Relaxed point defects in Cu2CdSnSe2S2 (C2)

Each is one defect in a periodic cell, named by the atoms that it adds and removes. Nearby atoms may have rearranged, and its site needn't be the most stable one. Unless it was free, the lattice is the bulk crystal's, which may come from another functional.

Ni in place of one Cu atom (Cd6Cu11NiS12Se12Sn6, charge +1, atomic moments summing to 1.8 μB), loosely relaxed in r2SCAN:
48
Lattice="3.6806 -8.5585 5.1123 3.6806 8.5585 5.1123 -5.1536 0 10.2182" pbc="T T T"
S 0.654 -1.464 2.004
Ni 1.251 -0.032 3.639
Se -0.447 1.455 4.517
Cd 3.708 2.838 5.157
Se 1.607 -1.316 5.653
Se 1.592 4.34 5.672
Cu -0.131 -2.845 6.502
Cu -0.136 2.835 6.518
S 4.373 -4.302 7.122
S -1.86 -1.469 7.129
S 4.42 1.385 7.128
Sn 2.397 -5.653 7.636
Sn 2.411 0.099 7.678
Sn 2.338 5.726 7.678
S 0.424 -4.299 8.184
S 0.401 1.392 8.202
Cu 4.933 -2.847 8.783
Cu -1.319 0.001 8.788
Cu 4.937 2.853 8.791
Se 3.182 -1.365 9.629
Se -3.068 1.485 9.636
Se 3.186 4.327 9.635
Cd 1.103 -2.898 10.227
Cd 1.099 2.797 10.222
Cd 1.108 8.491 10.228
Se -0.977 -1.358 10.802
Se 5.249 1.471 10.8
Se -0.999 4.293 10.831
Cu -2.744 -2.815 11.663
Cu 3.489 -0.003 11.661
Cu -2.762 2.808 11.692
S 1.821 -4.334 12.221
S 1.79 1.414 12.264
Sn -0.181 -5.644 12.772
Sn -0.169 0.034 12.791
Sn -0.178 5.756 12.768
S -2.181 -4.313 13.302
S 4.059 -1.468 13.32
S -2.191 1.384 13.384
Cu 2.373 -2.905 13.913
Cu 2.372 2.892 13.91
Se 0.633 -1.394 14.752
Se 0.618 4.364 14.768
Cd -1.462 -2.906 15.309
Se 2.73 1.494 15.896
Cu 0.986 -0.006 16.74
S 1.511 -1.469 18.41
Cd 2.19 -0.023 20.393

Ni in place of one Cu atom (Cd6Cu11NiS12Se12Sn6, charge +3, atomic moments summing to 1.8 μB), loosely relaxed in r2SCAN:
48
Lattice="3.6806 -8.5585 5.1123 3.6806 8.5585 5.1123 -5.1536 0 10.2182" pbc="T T T"
S 0.703 -1.417 2.104
Ni 1.272 0.079 3.705
Se -0.538 1.437 4.534
Se 1.579 -1.36 5.63
Se 1.606 4.347 5.671
Cu -0.153 -2.842 6.513
Cu -0.123 2.841 6.52
S 4.377 -4.307 7.125
S -1.87 -1.468 7.138
S 4.403 1.388 7.118
Sn 2.387 -5.663 7.629
Sn 2.394 0.072 7.646
Sn 2.362 5.744 7.688
S 0.412 -4.309 8.184
S 0.402 1.399 8.205
Cu 4.927 -2.841 8.782
Cu -1.321 0.015 8.789
Cu 4.934 2.862 8.781
Se 3.174 -1.364 9.611
Se -3.07 1.486 9.638
Se 3.191 4.319 9.645
Cd 1.107 -2.915 10.217
Cd 1.11 2.785 10.239
Cd 1.044 8.466 10.246
Se -0.974 -1.37 10.785
Se 5.272 1.464 10.783
Se -0.978 4.312 10.815
Cu 3.521 -0.009 11.636
Cu -2.749 -2.792 11.658
Cu -2.735 2.844 11.664
S 1.819 -4.335 12.218
S 1.832 1.403 12.258
Sn -0.19 -5.656 12.77
Sn -0.12 0.007 12.759
Sn -0.184 5.746 12.783
S -2.187 -4.307 13.294
S 4.053 -1.47 13.313
S -2.128 1.374 13.297
Cu 2.36 -2.894 13.908
Cu 2.359 2.893 13.915
Se 0.628 -1.395 14.762
Se 0.604 4.358 14.778
Cd -1.464 -2.92 15.305
Cd -1.46 2.815 15.346
Cd -1.463 8.508 15.33
Se 2.696 1.495 15.901
Cu 0.974 -0.004 16.756
S 1.507 -1.459 18.435

Ni in place of one Cu atom (Cd6Cu11NiS12Se12Sn6, charge -1, atomic moments summing to 1.7 μB), loosely relaxed in r2SCAN:
48
Lattice="3.6806 -8.5585 5.1123 3.6806 8.5585 5.1123 -5.1536 0 10.2182" pbc="T T T"
S 0.673 -1.399 2.051
Ni 1.249 -0.057 3.739
Se -0.489 1.418 4.494
Cd 3.659 2.773 5.096
Se 1.557 -1.373 5.688
Se 1.583 4.32 5.679
Cu -0.166 -2.865 6.544
Cu -0.144 2.797 6.494
S 4.365 -4.264 7.106
S -1.891 -1.456 7.113
S 4.405 1.386 7.124
Sn 2.39 -5.624 7.653
Sn 2.418 0.04 7.663
Sn 2.391 5.741 7.657
S 0.408 -4.273 8.235
S 0.418 1.374 8.192
Cu 4.949 -2.854 8.793
Cu -1.292 -0.02 8.801
Cu 4.951 2.852 8.791
Se -3.045 1.499 9.621
Se 3.192 4.327 9.637
Se 3.209 -1.366 9.651
Cd -5.121 -0.034 10.208
Cd 1.145 2.755 10.231
Cd 1.078 8.493 10.199
Cd 1.11 -2.865 10.252
Se -0.981 -1.397 10.781
Se 5.315 1.485 10.788
Se -0.952 4.289 10.805
Cu -2.769 2.873 11.637
Cu -2.77 -2.797 11.661
Cu 3.577 0 11.651
S 1.83 -4.351 12.217
S 1.942 1.452 12.233
Sn -0.184 -5.649 12.763
Sn -0.207 0.159 12.807
Sn -0.184 5.745 12.766
S -2.182 -4.309 13.282
S 4.071 -1.488 13.302
S -2.405 1.469 13.357
Cu 2.383 -2.907 13.902
Cu 2.372 2.9 13.917
Se 0.641 -1.446 14.772
Se 0.576 4.345 14.774
Cd -1.471 -2.887 15.299
Se 2.696 1.488 15.902
Cu 0.955 -0.034 16.735
S 1.523 -1.462 18.434

Ni in place of one Cu atom (Cd6Cu11NiS12Se12Sn6, atomic moments summing to 1 μB), loosely relaxed in r2SCAN:
48
Lattice="3.6806 -8.5585 5.1123 3.6806 8.5585 5.1123 -5.1536 0 10.2182" pbc="T T T"
S 0.667 -1.381 2.031
Ni 1.325 -0.057 3.698
Se -0.415 1.419 4.476
Se 1.571 -1.358 5.687
Se 1.597 4.326 5.674
Cu -0.137 2.803 6.49
Cu -0.149 -2.869 6.556
S 4.387 -4.293 7.112
S -1.86 -1.455 7.131
S 4.411 1.395 7.115
Sn 2.413 -5.651 7.648
Sn 2.421 0.057 7.665
Sn 2.392 5.757 7.652
S 0.421 -4.324 8.22
S 0.419 1.386 8.195
Cu 4.94 -2.853 8.79
Cu -1.309 0.007 8.793
Cu 4.944 2.857 8.783
Se -3.065 1.497 9.626
Se 3.195 4.34 9.639
Se 3.201 -1.361 9.652
Cd 1.113 -2.881 10.226
Cd 1.115 2.804 10.207
Cd 1.137 8.499 10.205
Se -0.973 -1.353 10.809
Se 5.267 1.493 10.797
Se -0.974 4.328 10.803
Cu -2.777 -2.786 11.672
Cu 3.514 0.013 11.66
Cu -2.735 2.841 11.653
S 1.835 -4.341 12.207
S 1.802 1.419 12.252
Sn -0.177 -5.642 12.757
Sn -0.184 0.078 12.781
Sn -0.176 5.771 12.767
S -2.175 -4.303 13.287
S 4.081 -1.465 13.309
S -2.206 1.392 13.32
Cu 2.381 -2.889 13.883
Cu 2.352 2.877 13.922
Se 0.625 -1.384 14.728
Se 0.61 4.377 14.771
Cd -1.479 -2.893 15.311
Cd -1.458 2.812 15.322
Se 2.734 1.474 15.898
Cu 0.968 -0.011 16.734
S 1.509 -1.461 18.411
Cd 2.199 -0.024 20.409

Ni in place of one Cu atom (Cd6Cu11NiS12Se12Sn6, charge +2, atomic moments summing to 0.9 μB), loosely relaxed in r2SCAN:
48
Lattice="3.6806 -8.5585 5.1123 3.6806 8.5585 5.1123 -5.1536 0 10.2182" pbc="T T T"
S 0.662 -1.465 1.994
Ni 1.251 -0.027 3.636
Se -0.444 1.46 4.521
Se 1.611 -1.317 5.648
Se 1.603 4.345 5.665
Cu -0.134 -2.836 6.498
Cu -0.119 2.85 6.522
S 4.381 -4.302 7.116
S -1.863 -1.467 7.129
S 4.424 1.388 7.129
Sn 2.407 -5.657 7.638
Sn 2.414 0.09 7.674
Sn 2.344 5.73 7.672
S 0.428 -4.3 8.175
S 0.407 1.4 8.201
Cu 4.931 -2.839 8.78
Cu -1.32 0.015 8.782
Cu 4.939 2.865 8.786
Se 3.185 -1.363 9.63
Se -3.063 1.495 9.636
Se 3.194 4.338 9.628
Cd 1.107 -2.906 10.219
Cd 1.113 2.8 10.221
Cd 1.112 8.491 10.224
Se -0.967 -1.356 10.789
Se 5.265 1.478 10.79
Se -0.984 4.302 10.82
Cu -2.733 -2.806 11.654
Cu 3.512 0.01 11.654
Cu -2.732 2.824 11.698
S 1.829 -4.328 12.217
S 1.804 1.414 12.258
Sn -0.175 -5.644 12.766
Sn -0.161 0.032 12.783
Sn -0.175 5.747 12.766
S -2.178 -4.307 13.295
S 4.062 -1.463 13.315
S -2.185 1.388 13.377
Cu 2.37 -2.893 13.907
Cu 2.373 2.9 13.907
Se 0.638 -1.39 14.753
Se 0.622 4.362 14.766
Cd -1.456 -2.909 15.306
Cd -1.44 2.833 15.372
Se 2.732 1.497 15.89
Cu 0.992 0.003 16.737
S 1.511 -1.468 18.404
Cd 2.201 -0.026 20.384
